Relaxed surfaces of AgScO2 (R-3m)

Miller indices refer to the conventional cell with roughly a = 3.2 Å, c = 18.5 Å. A slab's termination, or an adsorbate's site, needn't be the most stable one. Unless it was free, the lattice is the bulk crystal's, which may come from another functional.

A (01-12) slab (6 Ag, 12 O and 6 Sc atoms), relaxed in r2SCAN:
24
Lattice="3.2167 0 0 0 6.4547 0 0 0 29.4339" pbc="T T F"
O 0 2.853 7.59
Sc 1.608 1.798 8.177
Ag 0 4.825 8.174
O 0 0.395 8.617
O 1.608 2.02 10.188
Sc 0 0.726 10.703
Ag 1.608 4.006 10.768
O 1.608 5.992 11.332
O 0 1.247 12.774
Sc 1.608 0.031 13.395
Ag 0 3.235 13.382
O 0 5.225 13.982
O 1.608 0.471 15.452
Sc 0 5.665 16.039
Ag 1.608 2.461 16.052
O 1.608 4.449 16.66
O 0 6.159 18.102
Ag 0 1.69 18.666
Sc 1.608 4.97 18.731
O 0 3.676 19.246
O 1.608 5.301 20.817
Ag 1.608 0.871 21.26
Sc 0 3.897 21.257
O 1.608 2.843 21.843

A (01-12) slab (8 Ag, 16 O and 8 Sc atoms), relaxed in r2SCAN with the first 8 atoms held:
32
Lattice="3.2167 0 0 0 6.4547 0 0 0 34.7698" pbc="T T F"
O 1.608 0.46 15.454
Ag 1.608 2.447 16.051
Sc 0 5.674 16.051
O 1.608 4.435 16.648
O 0 6.113 18.122
Ag 0 1.646 18.719
Sc 1.608 4.873 18.719
O 0 3.633 19.316
O 0 2.839 7.593
Sc 1.608 1.785 8.181
Ag 0 4.811 8.176
O 0 0.382 8.622
O 1.608 2.009 10.191
Sc 0 0.717 10.707
Ag 1.608 3.995 10.771
O 1.608 5.981 11.334
O 0 1.234 12.779
Sc 1.608 0.012 13.396
Ag 0 3.223 13.387
O 0 5.213 13.99
O 1.608 5.334 20.78
Ag 1.608 0.869 21.383
Sc 0 4.081 21.374
O 1.608 2.858 21.99
O 0 4.567 23.435
Ag 0 0.098 23.999
Sc 1.608 3.376 24.063
O 0 2.083 24.579
O 1.608 3.711 26.148
Sc 0 2.308 26.589
Ag 1.608 5.736 26.594
O 1.608 1.254 27.177
